Relaxed structures from a DFT study of cyclo[C(CHCH)CHCHCHCH] adsorbed on Ir(211)

They can include metastable forms and reference structures, such as a clean host or a free molecule. Learned potentials proposed many of the starting structures, and made any amorphous part.

A slab (C7H6Ir72), relaxed in rev-vdW-DF2 with the first 36 atoms held:
85
Lattice="10.5678 0 0 -2.1136 10.3543 0 0 0 25" pbc="T T F"
Ir 9.511 0.863 6
Ir 7.397 2.589 6
Ir 5.284 4.314 6
Ir 3.17 6.04 6
Ir 1.057 7.766 6
Ir -1.057 9.492 6
Ir 3.523 0 6.788
Ir 1.409 1.726 6.788
Ir -0.705 3.451 6.788
Ir 7.75 5.177 6.788
Ir 5.636 6.903 6.788
Ir 3.523 8.629 6.788
Ir 5.988 0.863 7.575
Ir 3.875 2.589 7.575
Ir 1.761 4.314 7.575
Ir -0.352 6.04 7.575
Ir 8.102 7.766 7.575
Ir 5.988 9.492 7.575
Ir 0 0 8.363
Ir 8.454 1.726 8.363
Ir 6.341 3.451 8.363
Ir 4.227 5.177 8.363
Ir 2.114 6.903 8.363
Ir 0 8.629 8.363
Ir 2.466 0.863 9.151
Ir 0.352 2.589 9.151
Ir 8.806 4.314 9.151
Ir 6.693 6.04 9.151
Ir 4.579 7.766 9.151
Ir 2.466 9.492 9.151
Ir 7.045 0 9.938
Ir 4.932 1.726 9.938
Ir 2.818 3.451 9.938
Ir 0.705 5.177 9.938
Ir -1.409 6.903 9.938
Ir 7.045 8.629 9.938
Ir 9.499 0.85 10.721
Ir 7.387 2.575 10.721
Ir 5.271 4.3 10.722
Ir 3.159 6.023 10.724
Ir 1.046 7.748 10.718
Ir -1.073 9.475 10.723
Ir 5.631 6.886 11.448
Ir 3.51 8.611 11.444
Ir 1.376 1.712 11.476
Ir 9.849 3.417 11.517
Ir 7.738 5.151 11.473
Ir 1.387 10.343 11.452
Ir 5.987 0.872 12.252
Ir 3.865 2.608 12.264
Ir 1.762 4.327 12.276
Ir -0.354 6.045 12.26
Ir 8.134 7.755 12.287
Ir 6.003 9.49 12.255
Ir 8.443 1.712 13.131
Ir 6.327 3.453 13.139
Ir 2.119 6.914 13.136
Ir 0.013 8.618 13.14
Ir 8.456 10.333 13.127
Ir 4.211 5.176 13.155
Ir 2.497 0.807 13.754
Ir 8.748 4.307 13.841
Ir 6.639 6.044 13.759
Ir 4.555 7.755 13.772
Ir 2.46 9.48 13.77
Ir 0.327 2.533 13.899
Ir 4.92 1.651 14.506
Ir 2.806 3.365 14.55
Ir 0.67 5.164 14.503
Ir 6.95 8.582 14.502
Ir 4.875 10.284 14.501
Ir 9.071 6.87 14.579
C 1.562 2.409 15.84
C 8.805 4.373 16.009
C 0.21 2.763 16.127
H 1.867 1.426 16.234
C -0.3 4.137 16.212
H 8.103 3.61 16.371
C 8.586 5.801 16.399
H 10.129 1.998 16.578
C 0.343 5.371 16.621
C -0.71 6.401 16.692
H 7.641 6.144 16.821
H 1.289 5.444 17.159
H -0.571 7.342 17.223

A slab (C7H6Ir72), relaxed in rev-vdW-DF2 with the first 36 atoms held:
85
Lattice="10.5678 0 0 -2.1136 10.3543 0 0 0 25" pbc="T T F"
Ir 9.511 0.863 6
Ir 7.397 2.589 6
Ir 5.284 4.314 6
Ir 3.17 6.04 6
Ir 1.057 7.766 6
Ir -1.057 9.492 6
Ir 3.523 0 6.788
Ir 1.409 1.726 6.788
Ir -0.705 3.451 6.788
Ir 7.75 5.177 6.788
Ir 5.636 6.903 6.788
Ir 3.523 8.629 6.788
Ir 5.988 0.863 7.575
Ir 3.875 2.589 7.575
Ir 1.761 4.314 7.575
Ir -0.352 6.04 7.575
Ir 8.102 7.766 7.575
Ir 5.988 9.492 7.575
Ir 0 0 8.363
Ir 8.454 1.726 8.363
Ir 6.341 3.451 8.363
Ir 4.227 5.177 8.363
Ir 2.114 6.903 8.363
Ir 0 8.629 8.363
Ir 2.466 0.863 9.151
Ir 0.352 2.589 9.151
Ir 8.806 4.314 9.151
Ir 6.693 6.04 9.151
Ir 4.579 7.766 9.151
Ir 2.466 9.492 9.151
Ir 7.045 0 9.938
Ir 4.932 1.726 9.938
Ir 2.818 3.451 9.938
Ir 0.705 5.177 9.938
Ir -1.409 6.903 9.938
Ir 7.045 8.629 9.938
Ir 9.493 0.844 10.718
Ir 7.381 2.571 10.716
Ir 5.268 4.297 10.717
Ir 3.159 6.019 10.716
Ir 1.042 7.745 10.716
Ir -1.078 9.469 10.718
Ir 1.384 1.702 11.458
Ir 9.847 3.434 11.458
Ir 7.734 5.158 11.457
Ir 5.624 6.883 11.457
Ir 3.51 8.606 11.454
Ir 1.39 10.334 11.457
Ir 6.002 0.868 12.252
Ir 3.869 2.606 12.255
Ir 1.746 4.335 12.287
Ir -0.344 6.046 12.273
Ir 8.121 7.759 12.304
Ir 6.007 9.497 12.268
Ir 10.564 -0.001 13.137
Ir 8.458 1.729 13.145
Ir 6.333 3.458 13.146
Ir 4.223 5.181 13.146
Ir 2.124 6.913 13.112
Ir 0.009 8.645 13.1
Ir 8.775 4.274 13.749
Ir 2.46 0.854 13.778
Ir 0.349 2.568 13.78
Ir 6.671 6.03 13.77
Ir 4.569 7.766 13.783
Ir 2.456 9.487 13.77
Ir 4.87 1.66 14.497
Ir 2.78 3.365 14.505
Ir 4.85 10.305 14.497
Ir 0.67 5.134 14.572
Ir 9.115 6.867 14.604
Ir 6.964 8.562 14.576
H 0.578 8.493 16.16
C 0.11 7.515 16.266
C 0.865 6.251 16.396
C 7.409 8.951 16.494
C -0.122 5.21 16.599
C 9.115 5.884 16.608
H 1.897 6.233 16.749
C -1.265 7.325 16.667
H 8.194 5.388 16.912
H 6.81 9.718 17.003
H 0.051 4.276 17.134
C 8.392 8.354 17.205
H 8.569 8.638 18.253

A slab (C7H6Ir72), relaxed in rev-vdW-DF2 with the first 36 atoms held:
85
Lattice="10.5678 0 0 -2.1136 10.3543 0 0 0 25" pbc="T T F"
Ir 9.511 0.863 6
Ir 7.397 2.589 6
Ir 5.284 4.314 6
Ir 3.17 6.04 6
Ir 1.057 7.766 6
Ir -1.057 9.492 6
Ir 3.523 0 6.788
Ir 1.409 1.726 6.788
Ir -0.705 3.451 6.788
Ir 7.75 5.177 6.788
Ir 5.636 6.903 6.788
Ir 3.523 8.629 6.788
Ir 5.988 0.863 7.575
Ir 3.875 2.589 7.575
Ir 1.761 4.314 7.575
Ir -0.352 6.04 7.575
Ir 8.102 7.766 7.575
Ir 5.988 9.492 7.575
Ir 0 0 8.363
Ir 8.454 1.726 8.363
Ir 6.341 3.451 8.363
Ir 4.227 5.177 8.363
Ir 2.114 6.903 8.363
Ir 0 8.629 8.363
Ir 2.466 0.863 9.151
Ir 0.352 2.589 9.151
Ir 8.806 4.314 9.151
Ir 6.693 6.04 9.151
Ir 4.579 7.766 9.151
Ir 2.466 9.492 9.151
Ir 7.045 0 9.938
Ir 4.932 1.726 9.938
Ir 2.818 3.451 9.938
Ir 0.705 5.177 9.938
Ir -1.409 6.903 9.938
Ir 7.045 8.629 9.938
Ir 9.502 0.845 10.707
Ir 7.382 2.574 10.718
Ir 5.272 4.294 10.723
Ir 3.155 6.024 10.71
Ir 1.046 7.754 10.717
Ir -1.066 9.481 10.711
Ir 1.391 1.708 11.45
Ir 1.392 10.338 11.448
Ir 9.832 3.434 11.474
Ir 7.726 5.156 11.472
Ir 5.622 6.868 11.465
Ir 3.508 8.609 11.453
Ir 5.995 0.887 12.262
Ir 3.877 2.599 12.263
Ir 1.749 4.343 12.285
Ir -0.351 6.044 12.28
Ir 8.12 7.754 12.268
Ir 5.997 9.494 12.251
Ir 8.463 1.7 13.109
Ir 4.188 5.19 13.106
Ir 2.111 6.91 13.138
Ir 0.006 8.635 13.127
Ir 8.454 10.34 13.144
Ir 6.317 3.448 13.284
Ir 2.45 0.831 13.773
Ir 0.363 2.538 13.76
Ir 8.815 4.271 13.799
Ir 4.559 7.755 13.776
Ir 2.455 9.471 13.77
Ir 6.649 6.023 13.878
Ir 4.839 1.615 14.523
Ir 2.777 3.346 14.503
Ir 9.136 6.942 14.545
Ir 6.946 8.596 14.492
Ir 4.863 10.28 14.501
Ir 0.693 5.09 14.59
C 6.549 4.403 15.188
C 7.869 3.957 15.732
H 5.652 4.314 15.82
H 7.961 2.901 16.022
C 8.868 4.866 16.22
C -0.253 4.574 16.458
C 8.671 6.296 16.492
C 0.425 5.838 16.639
C -0.594 6.906 16.609
H 0.086 3.612 16.843
H 7.733 6.691 16.88
H -0.414 7.905 17.004
H 1.387 5.965 17.135

A slab (C7H6Ir72), relaxed in rev-vdW-DF2 with the first 36 atoms held:
85
Lattice="10.5678 0 0 -2.1136 10.3543 0 0 0 25" pbc="T T F"
Ir 9.511 0.863 6
Ir 7.397 2.589 6
Ir 5.284 4.314 6
Ir 3.17 6.04 6
Ir 1.057 7.766 6
Ir -1.057 9.492 6
Ir 3.523 0 6.788
Ir 1.409 1.726 6.788
Ir -0.705 3.451 6.788
Ir 7.75 5.177 6.788
Ir 5.636 6.903 6.788
Ir 3.523 8.629 6.788
Ir 5.988 0.863 7.575
Ir 3.875 2.589 7.575
Ir 1.761 4.314 7.575
Ir -0.352 6.04 7.575
Ir 8.102 7.766 7.575
Ir 5.988 9.492 7.575
Ir 0 0 8.363
Ir 8.454 1.726 8.363
Ir 6.341 3.451 8.363
Ir 4.227 5.177 8.363
Ir 2.114 6.903 8.363
Ir 0 8.629 8.363
Ir 2.466 0.863 9.151
Ir 0.352 2.589 9.151
Ir 8.806 4.314 9.151
Ir 6.693 6.04 9.151
Ir 4.579 7.766 9.151
Ir 2.466 9.492 9.151
Ir 7.045 0 9.938
Ir 4.932 1.726 9.938
Ir 2.818 3.451 9.938
Ir 0.705 5.177 9.938
Ir -1.409 6.903 9.938
Ir 7.045 8.629 9.938
Ir 9.498 0.848 10.722
Ir 7.386 2.572 10.724
Ir 5.273 4.297 10.718
Ir 3.154 6.024 10.723
Ir 1.044 7.753 10.721
Ir -1.067 9.478 10.721
Ir 9.857 3.435 11.448
Ir 7.737 5.16 11.444
Ir 1.397 1.7 11.473
Ir 5.614 6.892 11.452
Ir 3.489 8.616 11.476
Ir 1.395 10.32 11.517
Ir 5.988 0.876 12.276
Ir 3.873 2.594 12.26
Ir 1.792 4.304 12.287
Ir -0.338 6.04 12.255
Ir 8.1 7.776 12.253
Ir 5.978 9.512 12.264
Ir 10.554 0.002 13.14
Ir 6.346 3.463 13.135
Ir 4.24 5.168 13.138
Ir 2.115 6.883 13.127
Ir -0.012 8.616 13.131
Ir 8.437 1.725 13.155
Ir 2.406 0.858 13.842
Ir 0.298 2.594 13.759
Ir 8.781 4.305 13.772
Ir 6.687 6.03 13.769
Ir 4.61 7.711 13.753
Ir 2.438 9.438 13.9
Ir 4.897 1.715 14.502
Ir 0.608 5.132 14.502
Ir 9.101 6.834 14.501
Ir 7.031 8.555 14.506
Ir 2.73 3.422 14.577
Ir 4.917 10.269 14.55
C 3.67 9.32 15.844
C 2.461 0.934 16.012
C 2.319 9.676 16.132
C 3.924 0.697 16.215
H 3.974 8.338 16.239
H 1.759 0.171 16.372
C 2.244 2.362 16.401
C 4.568 1.931 16.622
H 1.671 8.912 16.587
C 3.517 2.961 16.692
H 1.301 2.708 16.825
H 5.515 2.004 17.159
H 3.658 3.904 17.22

A slab (C7H6Ir72), relaxed in rev-vdW-DF2 with the first 36 atoms held:
85
Lattice="10.5678 0 0 -2.1136 10.3543 0 0 0 25" pbc="T T F"
Ir 9.511 0.863 6
Ir 7.397 2.589 6
Ir 5.284 4.314 6
Ir 3.17 6.04 6
Ir 1.057 7.766 6
Ir -1.057 9.492 6
Ir 3.523 0 6.788
Ir 1.409 1.726 6.788
Ir -0.705 3.451 6.788
Ir 7.75 5.177 6.788
Ir 5.636 6.903 6.788
Ir 3.523 8.629 6.788
Ir 5.988 0.863 7.575
Ir 3.875 2.589 7.575
Ir 1.761 4.314 7.575
Ir -0.352 6.04 7.575
Ir 8.102 7.766 7.575
Ir 5.988 9.492 7.575
Ir 0 0 8.363
Ir 8.454 1.726 8.363
Ir 6.341 3.451 8.363
Ir 4.227 5.177 8.363
Ir 2.114 6.903 8.363
Ir 0 8.629 8.363
Ir 2.466 0.863 9.151
Ir 0.352 2.589 9.151
Ir 8.806 4.314 9.151
Ir 6.693 6.04 9.151
Ir 4.579 7.766 9.151
Ir 2.466 9.492 9.151
Ir 7.045 0 9.938
Ir 4.932 1.726 9.938
Ir 2.818 3.451 9.938
Ir 0.705 5.177 9.938
Ir -1.409 6.903 9.938
Ir 7.045 8.629 9.938
Ir 9.486 0.849 10.707
Ir 7.388 2.59 10.697
Ir 5.277 4.307 10.709
Ir 3.154 6.02 10.73
Ir 1.054 7.748 10.729
Ir -1.066 9.477 10.717
Ir 1.384 1.689 11.471
Ir 9.845 3.421 11.458
Ir 7.731 5.161 11.458
Ir 5.607 6.877 11.456
Ir 3.498 8.6 11.474
Ir 1.389 10.331 11.471
Ir 5.99 0.874 12.242
Ir 3.861 2.579 12.247
Ir -0.333 6.045 12.236
Ir 8.112 7.766 12.244
Ir 1.768 4.329 12.267
Ir 5.992 9.488 12.258
Ir 10.552 0.027 13.144
Ir 8.436 1.734 13.122
Ir 6.326 3.443 13.131
Ir 4.229 5.178 13.138
Ir 0.015 8.599 13.17
Ir 2.133 6.895 13.342
Ir 0.338 2.596 13.791
Ir 8.765 4.263 13.77
Ir 6.654 6.038 13.793
Ir 4.635 7.768 13.796
Ir 2.47 9.508 13.821
Ir 2.417 0.85 13.887
Ir 4.893 1.693 14.503
Ir 2.777 3.389 14.503
Ir 0.592 5.088 14.532
Ir 9.062 6.752 14.476
Ir 7.091 8.623 14.523
Ir 4.894 10.322 14.497
C -2.051 10.068 15.225
C 0.15 8.745 15.42
C 2 7.254 15.552
C 1.658 8.721 15.566
C -0.598 10.022 15.56
H 10.1 0.487 15.805
H 2.971 6.955 15.963
C -0.349 7.466 16.033
C 0.812 6.514 16.081
H 2.037 9.281 16.443
H 1.792 0.254 16.456
H -0.996 7.551 16.92
H 0.945 5.924 17
